Relaxed structures from a DFT study of interstitial H in amorphous In-Ga oxide (In:Ga = 1:5)

They can include metastable forms and reference structures, such as a clean host or a free molecule. Learned potentials proposed many of the starting structures, and made any amorphous part.

A periodic cell (Ga60HIn12O108, charge -1), relaxed in r2SCAN:
181
Lattice="12.9771 0 0 0 12.9771 0 0 0 12.9771" pbc="T T T"
Ga 2.599 8.2 0.041
Ga 7.899 2.029 0.076
O 6.441 3.231 0.09
O 11.23 5.272 0.145
Ga 11.454 7.199 0.09
Ga 8.298 9.356 0.137
O 12.419 10.088 0.137
O 11.992 2.381 0.233
O 4.138 4.366 0.212
Ga 12.831 4.103 0.429
In 10.825 11.366 0.466
O 1.536 3.13 0.725
Ga 4.92 5.969 0.68
O 2.179 12.676 0.736
O 8.35 5.682 0.816
O 9.444 2.768 0.924
O 3.2 6.674 0.882
O 10.022 8.039 0.895
O 5.023 12.201 0.937
Ga 2.414 4.876 0.987
Ga 9.792 4.573 1.142
O 3.984 1.683 1.233
In 7.298 12.084 1.208
O 12.748 7.647 1.35
O 7.495 8.156 1.386
O 2.029 9.401 1.364
O 8.948 10.608 1.537
Ga 10.941 1.73 1.624
Ga 5.557 2.568 1.57
O 4.793 9.49 1.688
O 6.976 1.258 1.768
Ga 0.118 9.531 1.831
O 10.826 12.89 1.932
Ga 2.484 2.378 2.073
Ga 8.981 7.034 2.059
O 0.021 4.835 2.192
O 5.569 6.424 2.321
Ga 5.987 8.279 2.368
O 0.337 11.484 2.487
Ga 1.844 12.439 2.505
O 3.039 4.077 2.658
Ga 3.252 9.655 2.694
O 9.874 5.417 2.821
Ga 0.152 6.638 2.823
Ga 4.88 12.304 2.796
O 11.261 10.189 2.911
O 6.146 3.598 2.963
O 6.543 11.53 3.084
O 11.624 2.295 3.225
Ga 9.486 9.804 3.16
O 3.265 11.461 3.218
O 1.812 1.153 3.345
O 1.921 6.439 3.388
Ga 11.736 11.946 3.387
O 9.081 8.054 3.64
O 0.579 8.726 3.556
Ga 5.864 5.228 3.734
O 4.992 0.839 3.798
O 8.959 2.646 3.829
In 7.071 1.879 3.9
In 12.441 4.048 4.059
O 6.288 8.613 4.123
O 3.566 8.654 4.196
Ga 2.657 4.936 4.307
O 12.292 6.135 4.437
O 7.41 5.936 4.53
O 10.9 0.039 4.682
Ga 10.373 1.845 4.682
In 9.182 4.724 4.713
O 8.904 10.699 4.673
O 1.377 3.591 4.847
Ga 2.041 7.707 4.757
Ga 7.232 11.474 4.81
O 4.453 5.189 4.871
Ga 7.717 7.749 4.928
Ga 12.853 9.518 5.057
O 7.536 0.288 5.224
Ga 1.571 1.785 5.154
O 12.735 11.341 5.161
Ga 4.946 9.139 5.448
O 10.944 3.535 5.477
Ga 4.785 1.088 5.596
O 5.867 2.564 5.604
O 5.861 10.747 5.752
O 2.322 6.146 5.872
O 11.462 8.646 5.887
Ga 11.683 6.81 6.039
O 3.022 1.323 6.144
O 1.259 8.744 6.062
O 0.149 1.19 6.167
Ga 11.942 12.678 6.175
O 8.385 3.712 6.331
O 8.155 8.611 6.448
O 10.105 5.961 6.46
O 9.902 1.41 6.621
O 5.486 7.723 6.575
O 3.651 10.005 6.626
In 9.586 10.114 6.687
In 4.347 6.032 6.836
Ga 8.253 0.621 6.912
Ga 6.776 3.248 7.021
O 5.024 0.038 7.062
H 1.055 11.237 7.072
Ga 10.069 3.192 7.223
Ga 4.759 11.237 7.415
O 8.347 11.858 7.436
O 12.774 6.381 7.468
Ga 2.31 9.278 7.638
Ga 1.585 6.015 7.681
O 5.737 4.587 7.792
O 0.957 10.656 7.836
Ga 3.356 0.798 8.013
O 3.037 4.775 7.997
O 12.005 12.781 8.018
Ga 12.935 1.489 8.111
O 7.331 1.772 8.072
O 2.664 7.473 8.102
In 6.881 8.39 8.139
In 11.967 9.736 8.062
O 11.82 2.983 8.152
Ga 9.781 6.087 8.313
O 8.088 6.672 8.523
O 5.899 10.326 8.548
O 1.753 1.697 8.608
O 9.251 4.057 8.697
O 10.686 7.895 8.738
O 3.397 12.073 8.75
O 4.538 2 8.774
Ga 7.454 11.199 8.904
Ga 4.119 3.76 9.069
O 8.459 9.68 9.085
Ga 12.283 7.009 9.399
O 0.305 8.616 9.369
In 6.777 5.447 9.473
O 5.695 7.268 9.519
O 2.966 9.461 9.505
O 11.15 5.555 9.608
O 1.006 6.098 9.682
Ga 11.878 3.897 9.764
In 6.298 1.407 9.921
Ga 11.763 12.373 9.865
Ga 2.091 7.826 9.974
O 11.613 10.548 10.114
O 12.733 1.045 10.161
O 7.318 12.479 10.198
O 5.576 3.936 10.3
Ga 2.881 11.116 10.265
Ga 1.654 2.146 10.441
In 9.864 8.96 10.45
Ga 9.012 3.529 10.462
O 10.26 0.251 10.567
O 0.478 3.6 10.662
O 3.021 3.558 10.687
O 10.709 3.05 10.94
O 3.224 6.533 10.889
Ga 1.851 5.063 10.979
O 8.222 5.129 10.993
O 7.957 2.172 11.095
Ga 4.803 7.472 11.058
O 1.153 11.17 11.052
Ga 12.961 9.563 11.291
Ga 8.799 12.386 11.285
O 11.606 7.981 11.377
O 2.218 0.801 11.514
O 4.987 1.418 11.63
Ga 11.506 1.478 11.582
O 8.346 8.104 11.675
O 1.383 8.357 11.694
O 3.981 11.564 11.708
Ga 4.885 3.276 11.886
O 9.443 10.677 11.893
Ga 7.828 6.434 12.228
O 5.942 6.515 12.244
O 4.216 8.824 12.17
Ga 0.994 12.56 12.278
O 12.134 12.784 12.37
Ga 3.816 0.297 12.67
O 1.107 5.369 12.655
O 6.812 10.511 12.793
O 8.536 0.221 12.91
Ga 4.968 10.442 12.883

A periodic cell (Ga60HIn12O108, charge -1), relaxed in HSE06:
181
Lattice="12.9771 0 0 0 12.9771 0 0 0 12.9771" pbc="T T T"
Ga 2.593 8.204 0.038
Ga 7.904 2.026 0.079
O 6.441 3.208 0.105
Ga 11.431 7.225 0.113
O 11.977 2.409 0.226
O 4.141 4.37 0.191
O 11.221 5.294 0.166
Ga 8.307 9.348 0.16
O 12.429 10.122 0.166
Ga 12.824 4.119 0.439
In 10.83 11.38 0.459
O 1.526 3.131 0.736
Ga 4.907 5.971 0.677
O 2.176 12.689 0.736
O 8.35 5.688 0.804
O 9.442 2.772 0.929
O 3.188 6.667 0.866
O 10.004 8.05 0.932
O 5.031 12.204 0.938
Ga 2.419 4.863 0.958
Ga 9.783 4.58 1.145
O 3.987 1.688 1.232
In 7.302 12.073 1.213
O 12.732 7.658 1.365
O 7.485 8.156 1.403
O 2.03 9.39 1.375
O 8.955 10.613 1.545
Ga 10.947 1.736 1.617
Ga 5.569 2.538 1.585
O 4.791 9.486 1.691
O 6.984 1.243 1.788
Ga 0.121 9.538 1.847
O 10.834 12.896 1.924
Ga 2.491 2.386 2.069
Ga 8.961 7.031 2.07
O 0.013 4.844 2.195
O 5.561 6.417 2.316
Ga 5.977 8.274 2.377
O 0.348 11.493 2.517
Ga 1.849 12.451 2.502
O 3.034 4.089 2.64
Ga 3.254 9.664 2.694
O 9.833 5.413 2.827
Ga 0.151 6.643 2.825
Ga 4.89 12.304 2.794
O 11.262 10.199 2.929
O 6.145 3.578 2.971
O 6.548 11.53 3.086
O 11.61 2.313 3.216
Ga 9.493 9.799 3.162
O 3.271 11.47 3.201
O 1.827 1.165 3.345
O 1.913 6.448 3.401
Ga 11.736 11.951 3.383
O 9.064 8.058 3.644
O 0.573 8.728 3.561
Ga 5.874 5.216 3.716
O 5.002 0.829 3.805
O 8.948 2.643 3.85
In 7.077 1.861 3.909
In 12.444 4.047 4.054
O 6.271 8.588 4.133
O 3.559 8.673 4.201
Ga 2.659 4.945 4.289
O 12.285 6.123 4.427
O 7.407 5.929 4.53
O 10.931 0.057 4.678
Ga 10.374 1.852 4.679
In 9.174 4.714 4.718
O 8.904 10.686 4.682
O 1.38 3.6 4.829
O 4.46 5.162 4.848
Ga 2.046 7.717 4.761
Ga 7.232 11.461 4.812
Ga 7.71 7.744 4.929
Ga 12.84 9.51 5.061
O 7.54 0.271 5.231
Ga 1.589 1.799 5.153
O 12.731 11.329 5.182
O 10.947 3.536 5.467
Ga 4.942 9.13 5.462
Ga 4.789 1.091 5.597
O 5.892 2.545 5.611
O 5.858 10.737 5.748
O 2.362 6.158 5.867
O 11.443 8.627 5.852
Ga 11.674 6.805 6.02
O 3.037 1.356 6.149
O 1.254 8.745 6.058
O 0.179 1.192 6.169
Ga 11.972 12.692 6.164
O 8.396 3.719 6.343
O 10.112 5.949 6.463
O 8.144 8.607 6.451
O 9.897 1.415 6.609
O 5.473 7.711 6.591
O 3.654 10 6.639
In 9.597 10.081 6.675
In 4.385 5.989 6.796
Ga 8.267 0.601 6.913
Ga 6.796 3.23 7.027
H 1.006 11.184 7.019
O 5.002 0.028 7.051
Ga 10.078 3.19 7.216
O 12.801 6.377 7.427
Ga 4.758 11.231 7.421
O 8.381 11.844 7.445
Ga 2.3 9.287 7.64
Ga 1.622 6.027 7.666
O 5.76 4.571 7.791
O 0.939 10.653 7.817
Ga 3.368 0.795 8.016
O 3.075 4.79 7.985
O 11.993 12.795 8.003
Ga 12.944 1.489 8.111
O 7.335 1.749 8.071
O 11.826 2.975 8.145
O 2.643 7.497 8.115
In 6.882 8.384 8.144
In 11.953 9.758 8.09
Ga 9.771 6.08 8.31
O 8.075 6.655 8.505
O 5.92 10.326 8.532
O 1.759 1.682 8.612
O 9.271 4.05 8.698
O 10.677 7.879 8.742
O 4.552 1.995 8.783
O 3.407 12.075 8.762
Ga 7.474 11.185 8.9
Ga 4.123 3.753 9.071
O 8.451 9.659 9.114
Ga 12.304 6.982 9.283
O 0.275 8.604 9.372
In 6.764 5.457 9.471
O 5.718 7.282 9.547
O 2.939 9.475 9.509
O 11.168 5.553 9.582
O 1.013 6.086 9.649
Ga 11.872 3.889 9.753
Ga 11.741 12.39 9.844
In 6.307 1.39 9.923
Ga 2.07 7.838 9.973
O 11.621 10.573 10.117
O 12.724 1.036 10.152
O 7.333 12.472 10.188
O 5.562 3.961 10.305
Ga 2.876 11.123 10.275
Ga 1.664 2.151 10.435
Ga 9.008 3.534 10.458
In 9.864 8.946 10.46
O 10.259 0.252 10.587
O 0.474 3.59 10.639
O 3.008 3.567 10.662
O 10.704 3.049 10.929
O 3.207 6.551 10.884
Ga 1.839 5.063 10.957
O 8.209 5.135 10.979
O 7.943 2.188 11.094
Ga 4.79 7.473 11.063
O 1.157 11.168 11.074
Ga 12.941 9.564 11.317
Ga 8.799 12.38 11.293
O 11.571 8.053 11.435
O 2.213 0.81 11.517
O 4.985 1.422 11.62
Ga 11.516 1.487 11.578
O 8.362 8.102 11.699
O 1.371 8.362 11.697
O 3.982 11.566 11.717
Ga 4.91 3.273 11.889
O 9.451 10.688 11.906
Ga 7.817 6.435 12.222
O 4.21 8.829 12.175
O 5.933 6.526 12.252
Ga 0.992 12.567 12.277
O 12.141 12.814 12.393
O 1.107 5.351 12.638
Ga 3.814 0.298 12.668
O 6.818 10.504 12.812
O 8.506 0.22 12.906
Ga 4.973 10.442 12.886

A periodic cell (Ga60In12O108), relaxed in r2SCAN:
180
Lattice="12.9771 0 0 0 12.9771 0 0 0 12.9771" pbc="T T T"
Ga 7.899 1.997 0.034
O 6.439 3.188 0.051
O 11.224 5.259 0.132
Ga 11.436 7.175 0.111
Ga 2.661 8.181 0.131
Ga 8.278 9.342 0.084
O 12.409 10.073 0.114
O 11.989 2.39 0.205
O 4.138 4.318 0.173
Ga 12.825 4.109 0.454
In 10.811 11.36 0.455
Ga 4.959 5.896 0.637
O 2.177 12.651 0.722
O 1.511 3.132 0.76
O 8.348 5.675 0.762
O 9.429 2.752 0.89
O 3.249 6.623 0.897
O 9.987 8.04 0.86
O 5.018 12.178 0.922
Ga 2.429 4.86 0.968
Ga 9.777 4.552 1.108
O 3.97 1.656 1.206
In 7.272 12.066 1.167
O 7.469 8.148 1.339
O 12.707 7.667 1.366
O 2.002 9.363 1.427
Ga 5.555 2.519 1.526
O 8.902 10.6 1.485
Ga 10.945 1.74 1.595
O 6.978 1.218 1.737
O 4.752 9.472 1.677
Ga 0.073 9.545 1.851
O 10.777 12.908 1.905
Ga 8.95 7.013 2.01
Ga 2.494 2.373 2.072
O 12.954 4.898 2.216
O 5.597 6.374 2.276
Ga 5.948 8.242 2.308
O 0.308 11.503 2.432
Ga 1.828 12.438 2.491
O 3.055 4.078 2.643
Ga 3.239 9.662 2.726
O 9.857 5.411 2.782
O 11.205 10.227 2.766
Ga 4.867 12.289 2.775
O 6.131 3.542 2.922
Ga 0.102 6.705 2.868
Ga 9.46 9.769 3.076
O 6.525 11.487 3.055
O 11.614 2.347 3.19
O 3.251 11.467 3.224
O 1.825 1.15 3.34
Ga 11.696 11.961 3.336
O 1.878 6.449 3.404
O 9.058 8.028 3.6
O 0.451 8.749 3.598
Ga 5.827 5.16 3.682
O 5.012 0.813 3.783
O 8.946 2.642 3.819
In 7.077 1.835 3.858
In 12.427 4.109 4.065
O 6.236 8.569 4.071
O 3.527 8.653 4.223
Ga 2.643 4.933 4.284
O 7.38 5.86 4.462
O 12.223 6.251 4.497
Ga 10.393 1.869 4.644
O 8.904 10.621 4.649
O 10.922 0.076 4.657
In 9.166 4.699 4.658
O 1.365 3.61 4.82
O 4.438 5.159 4.841
Ga 2.036 7.665 4.792
Ga 7.643 7.656 4.819
Ga 7.223 11.439 4.759
O 12.671 11.365 5.032
Ga 1.612 1.814 5.135
O 7.563 0.235 5.186
Ga 12.925 9.6 5.152
O 10.937 3.586 5.45
Ga 4.942 9.104 5.448
Ga 4.809 1.072 5.582
O 5.912 2.533 5.574
O 5.952 10.657 5.788
O 2.327 6.116 5.893
O 0.188 1.248 6.149
O 3.058 1.353 6.13
Ga 11.658 6.901 6.126
O 1.196 8.643 6.079
Ga 12.073 12.722 6.091
O 11.371 8.958 6.16
O 8.407 3.771 6.336
O 8.102 8.369 6.396
O 10.098 6.032 6.495
O 5.468 7.667 6.55
O 9.918 1.458 6.565
In 9.399 9.894 6.605
O 3.689 9.971 6.638
Ga 8.331 0.588 6.839
In 4.353 5.968 6.814
Ga 6.815 3.211 6.995
O 5.036 12.964 7.023
Ga 10.084 3.209 7.197
O 8.589 11.803 7.344
Ga 4.779 11.201 7.441
O 12.779 6.523 7.513
Ga 2.281 9.372 7.649
Ga 1.583 6.053 7.712
O 0.915 10.639 7.697
O 5.785 4.561 7.763
O 11.909 12.793 7.912
Ga 3.354 0.762 7.981
O 7.37 1.7 8.012
O 3.056 4.788 8.019
Ga 12.928 1.479 8.094
O 11.833 2.999 8.127
O 2.616 7.53 8.119
In 6.838 8.318 8.109
In 12.275 9.56 8.173
Ga 9.775 6.022 8.333
O 6.009 10.297 8.518
O 1.758 1.662 8.583
O 4.555 1.971 8.721
O 9.255 4.052 8.685
O 8.155 6.729 8.682
O 10.82 7.985 8.742
O 8.646 9.665 8.803
Ga 7.577 11.176 8.781
O 3.451 12.054 8.761
Ga 4.121 3.724 9.052
In 6.79 5.408 9.46
O 5.676 7.219 9.487
O 3.025 9.467 9.529
O 11.136 5.546 9.615
Ga 12.294 6.983 9.574
O 0.393 8.554 9.614
O 0.993 6.015 9.674
Ga 11.708 12.361 9.734
Ga 11.895 3.883 9.756
In 6.3 1.359 9.865
O 11.531 10.546 9.921
Ga 2.173 7.823 10.006
O 12.718 0.985 10.093
O 7.381 12.432 10.079
O 5.583 3.893 10.267
Ga 2.87 11.115 10.267
Ga 1.665 2.104 10.413
Ga 9.019 3.483 10.445
In 9.899 8.986 10.407
O 10.265 0.239 10.537
O 0.481 3.541 10.658
O 3.029 3.505 10.671
O 10.719 3.015 10.904
O 3.252 6.47 10.855
O 7.954 2.122 11.045
Ga 1.862 5.016 10.973
O 8.224 5.069 10.986
Ga 4.816 7.429 11.05
O 1.136 11.118 11.065
Ga 8.806 12.376 11.242
O 11.614 7.925 11.39
Ga 0.084 9.483 11.384
O 2.201 0.75 11.485
O 4.989 1.364 11.59
Ga 11.528 1.448 11.553
O 8.349 8.113 11.595
O 3.964 11.537 11.712
Ga 4.883 3.222 11.845
O 1.467 8.287 11.784
O 9.447 10.656 11.838
Ga 7.857 6.428 12.164
O 5.97 6.467 12.2
O 4.254 8.771 12.186
Ga 0.975 12.524 12.276
O 12.128 12.786 12.387
O 1.113 5.346 12.646
Ga 3.802 0.268 12.651
O 6.798 10.497 12.739
O 8.518 0.189 12.864
Ga 4.959 10.416 12.862
